Relaxed structures from a DFT study of SiH3SiH adsorbed on Si-terminated tetragonal WSi2(112)

They can include metastable forms and reference structures, such as a clean host or a free molecule. Learned potentials proposed many of the starting structures, and made any amorphous part.

A slab (H4Si62W24), relaxed in rev-vdW-DF2 with the first 48 atoms held:
90
Lattice="12.8777 0 0 -3.2607 9.6582 0 0 0 25" pbc="T T F"
Si 3.079 3.092 6
Si 9.518 3.092 6
Si -0.154 6.311 6
Si 6.285 6.311 6
Si 3.051 9.531 6
Si 9.49 9.531 6
Si 5.51 2.3 6.67
Si 11.949 2.3 6.67
Si 2.276 5.519 6.67
Si 8.715 5.519 6.67
Si -0.957 8.739 6.67
Si 5.482 8.739 6.67
W 1.479 1.485 7.322
W 7.918 1.485 7.322
W 4.685 4.705 7.322
W 11.124 4.705 7.322
W 1.451 7.924 7.322
W 7.89 7.924 7.322
Si 3.887 0.671 7.973
Si 10.326 0.671 7.973
Si 0.654 3.89 7.973
Si 7.093 3.89 7.973
Si 3.86 7.109 7.973
Si 10.299 7.109 7.973
Si 3.085 3.098 8.643
Si 9.524 3.098 8.643
Si -0.148 6.317 8.643
Si 6.29 6.317 8.643
Si 3.057 9.537 8.643
Si 9.496 9.537 8.643
W 5.493 2.283 9.294
W 11.932 2.283 9.294
W 2.26 5.503 9.294
W 8.699 5.503 9.294
W -0.973 8.722 9.294
W 5.465 8.722 9.294
Si 1.462 1.468 9.946
Si 7.901 1.468 9.946
Si 4.668 4.688 9.946
Si 11.107 4.688 9.946
Si 1.435 7.907 9.946
Si 7.874 7.907 9.946
Si 3.893 0.676 10.616
Si 10.332 0.676 10.616
Si 0.66 3.896 10.616
Si 7.099 3.896 10.616
Si 3.866 7.115 10.616
Si 10.304 7.115 10.616
W 3.074 3.087 11.273
W 9.515 3.096 11.282
W -0.157 6.309 11.283
W 6.285 6.305 11.272
W 3.048 9.524 11.273
W 9.488 9.525 11.268
Si 5.499 2.297 11.873
Si 11.942 2.301 11.882
Si 2.271 5.514 11.882
Si 8.716 5.524 11.912
Si -0.975 8.74 11.884
Si 5.482 8.733 11.88
Si 1.462 7.898 12.725
Si 7.904 1.442 12.754
Si 1.476 1.454 12.752
Si 4.668 4.666 12.759
Si 11.098 4.679 12.775
Si 7.878 7.877 12.764
W 3.929 0.717 13.181
W 10.361 0.698 13.182
W 0.683 3.923 13.18
W 7.107 3.914 13.169
W 3.893 7.143 13.182
W 10.337 7.161 13.225
Si 3.082 3.041 13.892
Si 9.532 3.009 13.887
Si -0.143 6.242 13.897
Si 6.293 6.255 13.888
Si 3.069 9.481 13.893
Si 9.505 9.49 13.866
Si -0.658 2.168 14.395
Si 5.751 2.195 14.369
Si 2.524 5.405 14.385
Si -0.615 8.593 14.361
Si 5.722 8.628 14.386
Si 8.885 5.25 14.478
Si 9.806 6.867 15.788
H 8.76 7.74 16.422
H -0.865 4.846 16.78
Si -1.529 6.056 17.353
H -0.475 7.068 17.674
H 10.651 5.686 18.621

A slab (H4Si62W24), relaxed in rev-vdW-DF2 with the first 48 atoms held:
90
Lattice="12.8777 0 0 -3.2607 9.6582 0 0 0 25" pbc="T T F"
Si 3.079 3.092 6
Si 9.518 3.092 6
Si -0.154 6.311 6
Si 6.285 6.311 6
Si 3.051 9.531 6
Si 9.49 9.531 6
Si 5.51 2.3 6.67
Si 11.949 2.3 6.67
Si 2.276 5.519 6.67
Si 8.715 5.519 6.67
Si -0.957 8.739 6.67
Si 5.482 8.739 6.67
W 1.479 1.485 7.322
W 7.918 1.485 7.322
W 4.685 4.705 7.322
W 11.124 4.705 7.322
W 1.451 7.924 7.322
W 7.89 7.924 7.322
Si 3.887 0.671 7.973
Si 10.326 0.671 7.973
Si 0.654 3.89 7.973
Si 7.093 3.89 7.973
Si 3.86 7.109 7.973
Si 10.299 7.109 7.973
Si 3.085 3.098 8.643
Si 9.524 3.098 8.643
Si -0.148 6.317 8.643
Si 6.29 6.317 8.643
Si 3.057 9.537 8.643
Si 9.496 9.537 8.643
W 5.493 2.283 9.294
W 11.932 2.283 9.294
W 2.26 5.503 9.294
W 8.699 5.503 9.294
W -0.973 8.722 9.294
W 5.465 8.722 9.294
Si 1.462 1.468 9.946
Si 7.901 1.468 9.946
Si 4.668 4.688 9.946
Si 11.107 4.688 9.946
Si 1.435 7.907 9.946
Si 7.874 7.907 9.946
Si 3.893 0.676 10.616
Si 10.332 0.676 10.616
Si 0.66 3.896 10.616
Si 7.099 3.896 10.616
Si 3.866 7.115 10.616
Si 10.304 7.115 10.616
W 3.077 3.09 11.283
W 9.518 3.086 11.272
W -0.157 6.306 11.268
W 6.282 6.305 11.273
W 3.047 9.526 11.272
W 9.487 9.534 11.282
Si 5.504 2.295 11.882
Si 11.949 2.305 11.912
Si 2.259 5.521 11.885
Si 8.716 5.514 11.88
Si -0.963 8.74 11.882
Si 5.471 8.735 11.873
Si 4.695 4.679 12.725
Si 7.901 1.447 12.759
Si 1.454 1.46 12.775
Si 11.111 4.658 12.765
Si 1.448 7.893 12.752
Si 7.876 7.881 12.754
W 3.916 0.703 13.18
W 10.34 0.694 13.169
W 0.693 3.942 13.225
W 7.127 3.923 13.183
W 10.333 7.138 13.182
W 3.902 7.156 13.181
Si 3.09 3.023 13.897
Si 9.526 3.036 13.888
Si -0.14 6.27 13.866
Si 6.302 6.261 13.893
Si 9.504 9.449 13.886
Si 3.055 9.48 13.892
Si 5.757 2.186 14.385
Si 2.618 5.374 14.362
Si 8.954 5.41 14.387
Si -0.687 8.608 14.395
Si 5.722 8.634 14.369
Si 12.115 2.033 14.479
Si 0.171 3.641 15.789
H -0.866 4.519 16.431
H 2.346 1.579 16.77
Si 1.71 2.803 17.345
H 2.785 3.796 17.658
H 1.012 2.449 18.618

A slab (H4Si62W24), relaxed in rev-vdW-DF2 with the first 48 atoms held:
90
Lattice="12.8777 0 0 -3.2607 9.6582 0 0 0 25" pbc="T T F"
Si 3.079 3.092 6
Si 9.518 3.092 6
Si -0.154 6.311 6
Si 6.285 6.311 6
Si 3.051 9.531 6
Si 9.49 9.531 6
Si 5.51 2.3 6.67
Si 11.949 2.3 6.67
Si 2.276 5.519 6.67
Si 8.715 5.519 6.67
Si -0.957 8.739 6.67
Si 5.482 8.739 6.67
W 1.479 1.485 7.322
W 7.918 1.485 7.322
W 4.685 4.705 7.322
W 11.124 4.705 7.322
W 1.451 7.924 7.322
W 7.89 7.924 7.322
Si 3.887 0.671 7.973
Si 10.326 0.671 7.973
Si 0.654 3.89 7.973
Si 7.093 3.89 7.973
Si 3.86 7.109 7.973
Si 10.299 7.109 7.973
Si 3.085 3.098 8.643
Si 9.524 3.098 8.643
Si -0.148 6.317 8.643
Si 6.29 6.317 8.643
Si 3.057 9.537 8.643
Si 9.496 9.537 8.643
W 5.493 2.283 9.294
W 11.932 2.283 9.294
W 2.26 5.503 9.294
W 8.699 5.503 9.294
W -0.973 8.722 9.294
W 5.465 8.722 9.294
Si 1.462 1.468 9.946
Si 7.901 1.468 9.946
Si 4.668 4.688 9.946
Si 11.107 4.688 9.946
Si 1.435 7.907 9.946
Si 7.874 7.907 9.946
Si 3.893 0.676 10.616
Si 10.332 0.676 10.616
Si 0.66 3.896 10.616
Si 7.099 3.896 10.616
Si 3.866 7.115 10.616
Si 10.304 7.115 10.616
W 3.074 3.087 11.272
W 9.515 3.096 11.282
W -0.157 6.31 11.283
W 6.285 6.305 11.272
W 3.048 9.524 11.273
W 9.488 9.525 11.268
Si 5.499 2.297 11.873
Si 11.942 2.301 11.882
Si 2.271 5.515 11.882
Si 8.716 5.524 11.912
Si -0.975 8.741 11.885
Si 5.482 8.733 11.88
Si 1.461 7.898 12.726
Si 7.904 1.442 12.754
Si 1.476 1.455 12.753
Si 4.667 4.666 12.759
Si 11.098 4.68 12.776
Si 7.878 7.878 12.765
W 3.93 0.717 13.181
W 10.361 0.699 13.182
W 0.683 3.923 13.18
W 7.107 3.914 13.169
W 3.893 7.143 13.183
W 10.337 7.161 13.224
Si 3.082 3.041 13.892
Si 9.532 3.011 13.886
Si -0.143 6.243 13.897
Si 6.293 6.256 13.888
Si 3.069 9.481 13.893
Si 9.505 9.49 13.866
Si -0.661 2.171 14.395
Si 5.749 2.196 14.369
Si 2.524 5.405 14.385
Si -0.616 8.594 14.363
Si 5.72 8.63 14.387
Si 8.881 5.253 14.479
Si 9.816 6.862 15.789
H 8.779 7.739 16.43
H -0.898 4.79 16.775
Si -1.527 6.02 17.346
H -0.444 7.006 17.655
H 10.649 5.675 18.619

A slab (H4Si62W24), relaxed in rev-vdW-DF2 with the first 48 atoms held:
90
Lattice="12.8777 0 0 -3.2607 9.6582 0 0 0 25" pbc="T T F"
Si 3.079 3.092 6
Si 9.518 3.092 6
Si -0.154 6.311 6
Si 6.285 6.311 6
Si 3.051 9.531 6
Si 9.49 9.531 6
Si 5.51 2.3 6.67
Si 11.949 2.3 6.67
Si 2.276 5.519 6.67
Si 8.715 5.519 6.67
Si -0.957 8.739 6.67
Si 5.482 8.739 6.67
W 1.479 1.485 7.322
W 7.918 1.485 7.322
W 4.685 4.705 7.322
W 11.124 4.705 7.322
W 1.451 7.924 7.322
W 7.89 7.924 7.322
Si 3.887 0.671 7.973
Si 10.326 0.671 7.973
Si 0.654 3.89 7.973
Si 7.093 3.89 7.973
Si 3.86 7.109 7.973
Si 10.299 7.109 7.973
Si 3.085 3.098 8.643
Si 9.524 3.098 8.643
Si -0.148 6.317 8.643
Si 6.29 6.317 8.643
Si 3.057 9.537 8.643
Si 9.496 9.537 8.643
W 5.493 2.283 9.294
W 11.932 2.283 9.294
W 2.26 5.503 9.294
W 8.699 5.503 9.294
W -0.973 8.722 9.294
W 5.465 8.722 9.294
Si 1.462 1.468 9.946
Si 7.901 1.468 9.946
Si 4.668 4.688 9.946
Si 11.107 4.688 9.946
Si 1.435 7.907 9.946
Si 7.874 7.907 9.946
Si 3.893 0.676 10.616
Si 10.332 0.676 10.616
Si 0.66 3.896 10.616
Si 7.099 3.896 10.616
Si 3.866 7.115 10.616
Si 10.304 7.115 10.616
W 3.071 3.092 11.268
W 9.514 3.093 11.27
W -0.165 6.311 11.273
W 6.294 6.307 11.288
W 3.066 9.542 11.333
W 9.493 9.523 11.265
Si 5.511 2.292 11.88
Si 11.947 2.3 11.873
Si 2.263 5.514 11.884
Si 8.707 5.509 11.883
Si -0.963 8.73 11.88
Si 5.467 8.74 11.928
Si 7.923 1.486 12.73
Si 4.633 4.686 12.74
Si 11.105 4.678 12.742
Si 7.902 7.904 12.697
Si 1.448 1.459 12.75
Si 1.403 7.89 12.758
W 3.87 7.111 13.15
W 3.909 0.707 13.178
W 10.379 0.697 13.16
W 0.679 3.922 13.188
W 7.121 3.921 13.188
W 10.321 7.14 13.185
Si 9.512 3.044 13.883
Si 3.017 3.103 13.881
Si -0.186 6.313 13.894
Si 6.249 6.257 13.894
Si 2.931 9.462 13.943
Si 9.472 9.516 13.881
Si 11.995 2.332 14.373
Si 5.362 2.548 14.364
Si 8.886 5.448 14.391
Si 2.241 5.68 14.402
Si -0.979 8.869 14.393
Si 5.809 8.572 14.454
Si 4.218 9.404 15.941
H 8.796 2.613 16.599
H 3.493 8.363 16.748
Si 7.891 1.641 17.283
H 6.614 2.331 17.637
H 8.554 1.175 18.541

A slab (H4Si62W24), relaxed in rev-vdW-DF2 with the first 48 atoms held:
90
Lattice="12.8777 0 0 -3.2607 9.6582 0 0 0 25" pbc="T T F"
Si 3.079 3.092 6
Si 9.518 3.092 6
Si -0.154 6.311 6
Si 6.285 6.311 6
Si 3.051 9.531 6
Si 9.49 9.531 6
Si 5.51 2.3 6.67
Si 11.949 2.3 6.67
Si 2.276 5.519 6.67
Si 8.715 5.519 6.67
Si -0.957 8.739 6.67
Si 5.482 8.739 6.67
W 1.479 1.485 7.322
W 7.918 1.485 7.322
W 4.685 4.705 7.322
W 11.124 4.705 7.322
W 1.451 7.924 7.322
W 7.89 7.924 7.322
Si 3.887 0.671 7.973
Si 10.326 0.671 7.973
Si 0.654 3.89 7.973
Si 7.093 3.89 7.973
Si 3.86 7.109 7.973
Si 10.299 7.109 7.973
Si 3.085 3.098 8.643
Si 9.524 3.098 8.643
Si -0.148 6.317 8.643
Si 6.29 6.317 8.643
Si 3.057 9.537 8.643
Si 9.496 9.537 8.643
W 5.493 2.283 9.294
W 11.932 2.283 9.294
W 2.26 5.503 9.294
W 8.699 5.503 9.294
W -0.973 8.722 9.294
W 5.465 8.722 9.294
Si 1.462 1.468 9.946
Si 7.901 1.468 9.946
Si 4.668 4.688 9.946
Si 11.107 4.688 9.946
Si 1.435 7.907 9.946
Si 7.874 7.907 9.946
Si 3.893 0.676 10.616
Si 10.332 0.676 10.616
Si 0.66 3.896 10.616
Si 7.099 3.896 10.616
Si 3.866 7.115 10.616
Si 10.304 7.115 10.616
W 3.079 3.086 11.272
W 9.515 3.09 11.283
W -0.157 6.305 11.273
W 6.282 6.306 11.268
W 3.049 9.534 11.282
W 9.486 9.526 11.273
Si 5.511 2.305 11.912
Si 11.943 2.295 11.882
Si 2.277 5.514 11.88
Si 8.697 5.521 11.885
Si -0.967 8.735 11.873
Si 5.476 8.74 11.882
Si 11.134 4.679 12.725
Si 1.462 1.447 12.758
Si 7.892 1.46 12.776
Si 4.672 4.658 12.764
Si 1.437 7.881 12.754
Si 7.887 7.893 12.752
W 3.901 0.695 13.169
W 10.355 0.703 13.18
W 0.688 3.923 13.182
W 7.131 3.942 13.224
W 3.894 7.138 13.182
W 10.341 7.156 13.181
Si 3.087 3.035 13.889
Si 9.528 3.022 13.898
Si -0.137 6.261 13.893
Si 6.298 6.27 13.866
Si 3.065 9.449 13.887
Si 9.494 9.479 13.892
Si -0.679 2.184 14.384
Si 2.518 5.408 14.386
Si 9.059 5.373 14.362
Si -0.714 8.634 14.369
Si 5.753 8.608 14.394
Si 5.68 2.031 14.48
Si 6.606 3.647 15.788
H 5.564 4.523 16.422
H 8.798 1.61 16.786
Si 8.146 2.83 17.354
H 9.21 3.834 17.67
H 7.445 2.471 18.624
